Relaxed structures from a DFT study of an N vacancy near the interface of Si3N4 on the polar faces of GaN

They can include metastable forms and reference structures, such as a clean host or a free molecule. Learned potentials proposed many of the starting structures, and made any amorphous part.

A periodic cell (Ga150H42N291Si100, charge -1), relaxed in HSE06:
583
Lattice="11.0371 11.4701 0 -11.9201 11.4701 0 -0.2932 -0.2245 23.9293" pbc="T T T"
H -4.252 10.309 0.028
H 7.223 10.306 0.027
N -1.756 12.684 0.431
N 9.734 12.68 0.498
N -0.43 18.078 0.508
N 0.002 6.588 0.6
N -2.309 4.387 0.712
N -2.755 15.857 0.652
N 2.161 8.837 0.833
N -0.942 9.616 0.792
N -7.161 11.052 0.81
N 4.324 11.092 0.777
N 1.246 11.889 0.848
N -4.933 13.423 0.827
N 6.558 13.43 0.824
N 3.388 14.188 0.828
N 0.31 15.022 0.805
N -5.789 16.449 0.761
N 5.685 16.455 0.776
N 1.723 20.312 0.842
N -1.378 21.09 0.793
N 0.75 3.528 0.901
N 3.047 5.752 0.89
N -3.179 7.352 0.942
N -6.217 8.067 0.91
N 5.261 8.068 0.885
N -10.225 11.881 0.888
N -8.085 14.152 0.888
N 2.606 17.241 0.876
N -3.617 18.815 0.92
N -4.062 10.396 1.014
N 7.418 10.392 1.013
Ga -3.182 13.955 1.238
Ga -2.247 10.962 1.312
Ga 9.233 10.952 1.331
Ga -0.041 13.139 1.343
Ga 8.303 13.955 1.272
Ga 1.321 18.485 1.347
Ga -1.789 19.294 1.339
Ga 0.411 1.646 1.414
Ga 4.746 6.25 1.414
Ga 1.773 7.008 1.377
Ga -1.355 7.828 1.375
Ga 0.839 10.171 1.386
Ga 2.936 12.373 1.432
Ga -6.229 14.637 1.419
Ga 5.245 14.64 1.397
Ga -0.984 16.327 1.385
Ga -4.074 17.02 1.449
Ga 4.301 17.725 1.424
Ga 0.399 21.632 1.407
Ga 2.579 4.06 1.492
Ga -0.542 4.847 1.455
Ga -3.639 5.558 1.469
Ga -7.566 9.312 1.52
Ga 3.915 9.335 1.472
Ga -5.386 11.732 1.471
Ga 6.099 11.738 1.462
Ga -8.535 12.338 1.489
Ga 2.126 15.548 1.451
Ga -4.484 8.611 1.567
Ga 6.998 8.602 1.551
N -1.376 7.844 3.329
N -2.261 10.937 3.295
N 9.223 10.929 3.304
N -0.091 13.21 3.322
N -3.125 13.974 3.266
N 8.359 13.972 3.28
N -0.961 16.298 3.313
N 1.242 18.556 3.341
N -1.816 19.309 3.303
N 0.364 1.729 3.374
N 2.573 3.995 3.431
N -0.513 4.823 3.367
N -3.606 5.549 3.387
N 4.816 6.312 3.382
N 1.691 7.082 3.359
N -7.571 9.357 3.433
N 3.909 9.36 3.393
N 0.813 10.118 3.358
N -5.386 11.665 3.42
N 6.095 11.663 3.406
N -8.438 12.408 3.434
N 3.032 12.418 3.386
N -6.264 14.732 3.38
N 5.208 14.732 3.359
N 2.118 15.47 3.394
N -4.045 17.015 3.371
N 4.367 17.787 3.39
N 0.376 21.584 3.377
N -4.479 8.614 3.471
N 7.002 8.605 3.455
Ga 6.569 13.47 3.947
Ga 0.807 3.504 4.018
Ga -2.273 4.266 3.991
Ga 3.028 5.802 3.989
Ga -0.053 6.598 4.025
Ga -3.133 7.335 4.024
Ga 5.228 8.081 4.046
Ga 2.123 8.858 4.014
Ga -0.951 9.649 3.975
Ga -4.021 10.427 4.016
Ga 7.458 10.419 4
Ga 4.339 11.155 4.036
Ga -10.23 11.909 4.009
Ga 1.238 11.922 3.967
Ga -1.832 12.708 3.986
Ga 9.651 12.701 3.998
Ga -4.906 13.469 3.968
Ga -8.012 14.2 4.047
Ga 3.454 14.205 4.009
Ga 0.352 14.978 3.983
Ga -2.711 15.736 3.978
Ga -5.815 16.5 4.026
Ga 5.655 16.5 4.016
Ga 2.573 17.274 3.972
Ga -0.498 18.062 4.006
Ga -3.568 18.798 4.01
Ga 1.678 20.32 4.031
Ga -1.388 21.105 3.976
Ga -6.249 8.08 4.069
Ga -7.129 11.15 4.079
N -2.264 4.283 5.933
N -0.956 9.656 5.93
N 7.462 10.417 5.946
N 1.241 11.935 5.939
N -4.912 13.468 5.944
N 6.567 13.469 5.912
N 0.361 14.988 5.939
N -2.707 15.753 5.933
N 2.577 17.279 5.937
N -1.382 21.115 5.93
N -1.377 1.231 5.951
N 0.819 3.517 5.966
N -5.365 5.042 5.954
N 3.032 5.81 5.952
N -0.066 6.587 5.966
N -3.141 7.351 5.96
N -6.25 8.102 5.999
N 5.232 8.098 5.978
N -9.343 8.874 5.975
N 2.133 8.877 5.961
N -4.025 10.422 5.967
N -7.129 11.164 6.018
N 4.34 11.161 5.974
N -10.221 11.928 5.975
N -1.833 12.702 5.95
N -8.008 14.219 5.997
N 3.456 14.22 5.956
N -5.8 16.511 5.967
N -0.506 18.053 5.954
N -3.572 18.814 5.95
Ga 0.39 1.737 6.625
Ga -2.713 2.499 6.569
Ga 2.586 4.031 6.612
Ga -0.499 4.79 6.589
Ga -3.596 5.559 6.561
Ga -6.699 6.305 6.594
Ga 4.792 6.309 6.608
Ga 1.717 7.086 6.588
Ga -1.379 7.885 6.592
Ga -4.475 8.633 6.585
Ga 7.01 8.627 6.562
Ga -7.582 9.376 6.624
Ga 3.902 9.373 6.596
Ga -10.663 10.152 6.624
Ga 0.807 10.158 6.598
Ga -2.264 10.922 6.612
Ga 9.229 10.917 6.589
Ga -5.356 11.69 6.615
Ga 6.118 11.688 6.561
Ga -8.465 12.443 6.641
Ga 3.003 12.441 6.592
Ga -0.066 13.21 6.61
Ga -3.156 13.974 6.594
Ga -6.24 14.729 6.616
Ga 5.227 14.722 6.57
Ga 2.13 15.498 6.585
Ga -0.943 16.264 6.592
Ga -4.035 17.031 6.577
Ga 1.27 18.556 6.593
Ga -1.813 19.349 6.597
N -2.71 2.511 8.509
N -0.488 4.793 8.533
N -3.598 5.576 8.493
N -6.694 6.305 8.537
N 1.718 7.086 8.526
N -1.379 7.915 8.533
N -4.482 8.645 8.527
N 7.012 8.643 8.498
N 3.907 9.363 8.532
N 9.245 10.931 8.534
N 6.109 11.688 8.508
N 3.005 12.446 8.54
N -3.16 13.991 8.548
N 5.219 14.728 8.513
N 2.13 15.5 8.541
N -0.931 16.276 8.543
N -4.042 17.056 8.518
N 1.279 18.57 8.533
N -1.8 19.386 8.542
N 0.409 1.746 8.588
N 2.592 4.037 8.567
N 4.802 6.311 8.554
N -7.581 9.375 8.562
N -10.647 10.16 8.587
N 0.81 10.157 8.561
N -2.27 10.929 8.571
N -5.367 11.689 8.578
N -8.46 12.456 8.594
N -0.059 13.214 8.579
N -6.244 14.74 8.573
Ga -2.275 4.307 9.122
Ga -5.353 5.034 9.138
Ga -0.066 6.605 9.108
Ga -3.148 7.363 9.119
Ga -6.244 8.094 9.144
Ga 5.261 8.101 9.148
Ga 7.465 10.431 9.117
Ga 4.329 11.158 9.134
Ga 6.557 13.473 9.135
Ga -2.716 15.795 9.148
Ga -0.49 18.084 9.144
Ga -3.573 18.849 9.125
Ga -1.377 1.25 9.169
Ga 0.845 3.533 9.239
Ga 3.035 5.817 9.211
Ga -9.339 8.869 9.226
Ga 2.137 8.869 9.176
Ga -4.036 10.415 9.202
Ga -7.152 11.158 9.198
Ga 1.265 11.925 9.242
Ga -1.835 12.718 9.2
Ga -4.922 13.475 9.211
Ga -8.013 14.241 9.241
Ga 3.453 14.229 9.188
Ga 0.389 14.998 9.236
Ga -5.79 16.522 9.208
Ga 2.572 17.278 9.193
Ga -0.941 9.687 9.264
Ga -10.204 11.926 9.284
Ga -1.361 21.164 9.272
N -2.287 4.343 11.044
N -0.097 6.631 11.017
N -3.144 7.382 11.031
N 7.479 10.472 11.04
N -3.55 18.893 11.037
N -1.383 1.286 11.097
N -5.34 5.008 11.08
N -6.233 8.059 11.078
N 5.309 8.09 11.089
N 2.149 8.84 11.112
N -7.187 11.112 11.136
N 4.308 11.118 11.064
N -1.86 12.742 11.143
N 6.56 13.478 11.081
N 3.453 14.234 11.135
N -2.725 15.853 11.073
N 2.568 17.279 11.135
N -0.486 18.121 11.061
N 0.846 3.56 11.23
N 3.038 5.834 11.155
N -9.322 8.846 11.183
N -4.055 10.415 11.176
N 1.276 11.91 11.202
N -4.922 13.472 11.181
N -8.011 14.257 11.197
N 0.384 15.013 11.232
N -5.78 16.514 11.179
N -0.949 9.745 11.282
N -10.19 11.916 11.256
N -1.339 21.237 11.288
Ga -0.53 4.869 11.645
Ga 6.076 11.674 11.609
Ga -2.703 2.562 11.684
Ga -3.611 5.624 11.708
Ga -6.681 6.26 11.699
Ga 1.641 7.052 11.714
Ga -1.399 7.9 11.727
Ga -4.48 8.595 11.707
Ga 7.064 8.689 11.674
Ga 3.946 9.313 11.681
Ga -5.439 11.664 11.742
Ga -3.138 14.077 11.73
Ga 5.227 14.708 11.715
Ga -0.954 16.361 11.669
Ga -1.796 19.401 11.748
Ga 0.371 1.742 11.835
Ga 4.816 6.344 11.806
Ga -7.541 9.296 11.754
Ga 9.172 11.041 11.819
Ga 3.054 12.432 11.822
Ga -0.073 13.188 11.83
Ga -6.247 14.731 11.803
Ga -4.034 17.166 11.751
Ga 1.249 18.532 11.821
Ga 2.613 4.089 11.945
Ga 0.907 10.117 11.919
Ga -2.35 11.022 11.863
Ga -8.429 12.456 11.885
Ga 2.17 15.524 11.908
Ga -10.535 10.124 12.009
H 0.237 1.557 13.379
H 3.301 12.498 13.386
H -0.177 12.952 13.374
N 7.441 8.896 13.528
N 5.982 11.548 13.469
H -8.235 12.596 13.459
N -2.585 2.885 13.553
N -0.731 5.141 13.577
N -3.425 5.73 13.632
N -6.472 6.089 13.594
N 1.293 7.065 13.62
N -1.521 7.772 13.617
N -4.501 8.252 13.587
N 3.926 8.784 13.598
N -5.778 11.572 13.584
N -2.982 14.501 13.578
N -1.117 16.699 13.599
N -1.791 19.349 13.641
N 4.902 6.2 13.707
N -7.401 8.685 13.743
N -3.807 17.441 13.657
N 1.016 18.59 13.746
N 2.93 4.259 13.836
N 1.429 9.774 13.795
N 8.699 11.468 13.842
N 5.212 14.615 13.775
N 2.529 15.711 13.781
N -2.864 11.508 13.941
N -6.336 14.663 13.948
H -0.054 4.489 14.001
N -9.881 9.828 13.968
H 6.167 14.942 13.966
H -0.482 16.001 14.018
Si -2.368 4.509 14.079
H -7.184 9.612 14.136
H 4.015 9.687 14.087
Si -2.786 16.159 14.102
Si -3.104 7.375 14.151
Si -5.986 7.593 14.187
Si 2.263 8.304 14.233
Si 7.193 10.496 14.157
H -5.368 14.937 14.152
Si -3.416 19.12 14.172
Si -0.28 6.775 14.254
Si 4.126 16.088 14.333
Si -0.604 18.316 14.281
H 9.457 11.007 14.388
H 0.03 14.086 14.439
Si -7.405 16.149 14.398
H 0.483 2.657 14.496
H -2.124 11.012 14.491
Si 5.426 12.857 14.476
Si 1.965 19.817 14.483
Si -4.48 11.233 14.643
Si 4.774 7.594 14.709
Si -6.236 12.878 14.654
Si 8.423 13.079 14.703
Si -3.024 13.234 14.736
N 0.131 14.845 15.115
N 0.547 3.405 15.186
Si 0.917 10.478 15.203
Si 2.15 3.956 15.329
Si -10.517 10.623 15.275
N -4.595 12.888 15.338
Si 1.751 15.34 15.255
N -10.326 12.303 15.536
N 6.881 13.038 15.475
N 1.218 12.118 15.57
N -2.291 4.299 15.747
N 3.168 7.652 15.671
N -0.767 10.599 15.68
N -2.691 15.795 15.749
N -1.179 22.139 15.692
N 4.535 12.17 15.81
N 2.901 14.167 15.841
N -1.347 1.803 15.895
N -5.781 7.647 15.896
N -3.023 7.833 15.855
N -4.879 10.188 15.913
N 6.975 10.392 15.86
N -7.217 12.01 15.931
N -1.73 13.262 15.918
N -3.393 19.447 15.874
N -0.425 6.734 16.018
N 5.745 7.898 15.951
N -8.584 14.319 15.979
N -0.816 18.253 16.025
N 4.586 5.019 16.129
Si -1.271 14.904 16.145
N 4.264 16.268 16.065
Si -0.886 3.436 16.175
N -8.665 8.036 16.173
Si 2.783 12.539 16.231
Si -0.04 0.82 16.295
H -2.426 5.106 16.338
Si -0.441 12.187 16.309
Si -8.842 12.713 16.326
N 1.903 5.3 16.42
Si -4.439 8.594 16.424
Si 7.049 8.743 16.425
H -2.829 16.542 16.418
N 1.509 16.704 16.378
Si 6.215 11.799 16.519
N 1.313 9.533 16.647
Si 3.36 6.182 16.668
Si 3.094 9.347 16.699
Si -1.688 7.552 16.902
Si -7.094 7.919 16.892
N -10.144 10.042 16.911
Si -6.195 10.875 16.91
Si 4.071 14.774 16.949
Si -2.105 19.071 16.903
H -5.621 13.699 17.116
Si -7.532 15.037 17.121
Si 0.055 17.202 17.14
Si 0.451 5.718 17.209
Si -0.214 10.025 17.248
Si 3.004 16.84 17.182
H 6.198 14.088 17.309
Si -0.762 21.675 17.309
N -7.215 9.577 17.507
N -0.448 4.17 17.633
Si -8.944 9.155 17.607
N -0.849 15.671 17.589
H -4.709 6.07 17.833
N 5.301 13.939 17.768
N -6.345 13.951 17.79
H -5.163 17.558 17.804
N -1.17 8.862 17.944
N 2.411 12.745 17.919
N -0.08 0.33 18.021
N -0.43 11.66 18.009
N -9.276 12.751 17.982
N -1.542 20.375 17.959
N -2.108 6.396 18.089
N -4.394 8.78 18.139
N 7.23 8.966 18.122
N -2.563 17.901 18.078
N 3.626 18.149 18.081
N -5.085 11.605 18.167
N 6.727 11.856 18.213
N 3.04 15.451 18.177
N 3.733 6.601 18.304
H -9.884 12.006 18.284
N 3.341 3.972 18.407
H 2.086 11.932 18.42
H -3.111 13.508 18.545
N 0.139 18.173 18.592
N 0.566 6.679 18.67
Si 3.565 8.272 18.729
Si -3.584 5.969 18.777
H 8.293 13.472 18.792
Si -4.059 17.485 18.78
Si -4.094 10.368 18.873
Si 7.541 10.486 18.886
Si 2.257 14.154 18.909
Si -1.491 3.844 19.042
N -2.229 13.624 19.038
Si -1.881 15.327 19.005
Si -6.048 12.723 19.141
Si -9.302 14.064 19.057
N -1.822 2.166 19.182
Si 5.575 12.849 19.152
N -3.197 4.387 19.298
N -9.362 8.805 19.337
N -3.62 15.893 19.311
Si 3.796 5.266 19.422
Si -0.961 6.456 19.393
Si -1.478 12.103 19.369
Si -1.39 17.946 19.359
Si -1.013 0.69 19.47
N -2.469 10.652 19.47
N 9.121 10.685 19.542
Si 6.531 8.324 19.569
Si -1.336 9.257 19.635
Si -4.966 8.119 19.697
Si -1.759 20.737 19.65
N 4.859 8.542 19.801
N 2.185 8.568 19.764
Si 3.821 17.744 19.805
N 4.625 11.551 19.891
N 0.826 14.447 19.892
Si 1.142 18.691 19.924
N 1.195 2.862 20.025
N -6.952 11.356 19.959
N -0.666 4.9 20.112
Si 1.523 7.043 20.141
N -6.592 16.143 20.146
N -1.031 16.403 20.053
N -3.986 6.839 20.238
N -6.577 7.922 20.245
N 3.291 13.813 20.212
N 4.964 16.394 20.187
N 2.115 17.301 20.247
N -4.551 18.426 20.195
N -1.583 7.738 20.337
N -4.817 9.743 20.311
N 6.789 9.909 20.321
N -8.159 13.672 20.254
N -2.062 19.211 20.3
N 2.348 5.528 20.383
N -5.482 13.808 20.416
N 5.934 13.995 20.417
Si -4.866 15.437 20.384
Si -4.406 4.09 20.459
N 1.74 11.736 20.497
N 0.006 9.831 20.631
Si -9.746 9.989 20.605
N -9.789 11.706 20.564
Si 0.654 16.074 20.563
Si 0.949 4.472 20.674
Si 1.766 9.989 20.691
Si 4.948 10.022 20.742
N -0.44 21.277 20.654
Si -6.676 9.71 20.8
Si 3.361 12.215 20.813
Si 4.417 14.864 20.779
Si -8.158 12.088 20.863
Si -6.983 14.625 20.882
Si 0.718 13.037 21.012
H -0.351 10.679 21.086
N -0.904 12.376 21.11
N -0.466 0.862 21.236
Si 1.135 1.499 21.154
H -0.807 22.083 21.175
Si -3.288 18.845 21.434
Si -2.797 7.343 21.477
N 0.232 18.787 21.529
H -0.298 19.657 21.489
H 0.157 8.144 21.604
N 0.637 7.248 21.691
N -8.311 9.843 21.685
N 3.265 10.029 21.674
Si -4.2 10.061 21.916
Si 7.351 10.126 21.935
N -3.531 11.71 22.138
N -4.596 15.747 22.126
N -4.136 4.318 22.194
N 7.97 11.763 22.206
N -3.283 8.707 22.335
N 8.214 8.731 22.341
N 0.3 16.264 22.278
N -2.423 17.47 22.323
N 0.655 4.736 22.382
N -1.983 5.995 22.408
N -5.927 10.11 22.407
N 5.625 10.253 22.391
H -4.344 12.279 22.389
N 4.055 15.159 22.435
H 5.418 6.058 22.515
N -7.852 12.337 22.532
N 3.695 12.465 22.483
Si -2.101 12.695 22.472
N 1.234 13.758 22.506
N -1.821 14.469 22.497
N -7.364 14.995 22.501
Si -1.65 1.228 22.56
N 1.672 2.25 22.613
N -1.389 2.98 22.581
H -5.979 6.151 22.588
H 7.162 12.281 22.564
Si -0.646 17.669 22.604
Si -0.24 6.155 22.728
Si -2.983 15.837 22.797
Si -2.537 4.362 22.866
Si -6.148 16.159 22.941
Si -7.401 10.768 22.992
Si 4.128 10.889 22.964
Si 2.984 13.903 23.029
Si -0.077 14.791 23.008
Si 5.334 16.217 22.957
Si 0.344 3.275 23.119
Si -8.502 13.807 23.102
H 1.912 8.597 23.743
H -1.311 9.367 23.703
H -1.737 20.855 23.704
H -6.473 7.899 23.822
H 5.007 7.883 23.796
H -3.951 18.751 23.84
H 1.493 20.101 23.752
H -3.514 7.284 23.862
